Relaxed crystal structures

Ca3GeSe4 (R3m), relaxed in r2SCAN+rVV10:
{"group": "R3m", "cell": {"a": 8.316, "c": 10.253}, "sites": [["Ge", "3a", 0, 0, 0.04], ["Ca", "9b", 0.1662, 0.8338, 0.342], ["Se", "9b", 0.8437, 0.1563, 0.1668], ["Se", "3a", 0, 0, 0.5102]]}

Ca3GeSe4 (Pmn21), relaxed in r2SCAN+rVV10:
{"group": "Pmn2_1", "cell": {"a": 8.324, "b": 5.89, "c": 8.366}, "sites": [["Ge", "2a", 0, 0.0245, 0.031], ["Ca", "2a", 0, -0.0001, 0.4974], ["Ca", "4b", 0.2491, 0.5, 0.2477], ["Se", "2a", 0, 0.4646, -0.001], ["Se", "4b", 0.2341, 0.0021, 0.2342], ["Se", "2a", 0, 0.4998, 0.4992]]}

Ca3GeSe4 (Pmn21), relaxed in r2SCAN+rVV10:
{"group": "Pmn2_1", "cell": {"a": 4.106, "b": 23.48, "c": 4.174}, "sites": [["Ge", "2a", 0, 0.0606, 0.08], ["Se", "2a", 0, 0.9411, 0.9879], ["Se", "2a", 0, 0.1841, 0.0532], ["Ca", "2a", 0, 0.8156, 0.0513], ["Ca", "2a", 0, 0.3108, 0.0566], ["Se", "2a", 0, 0.6892, 0.0566], ["Se", "2a", 0, 0.4369, 0.0564], ["Ca", "2a", 0, 0.5631, 0.0564]]}
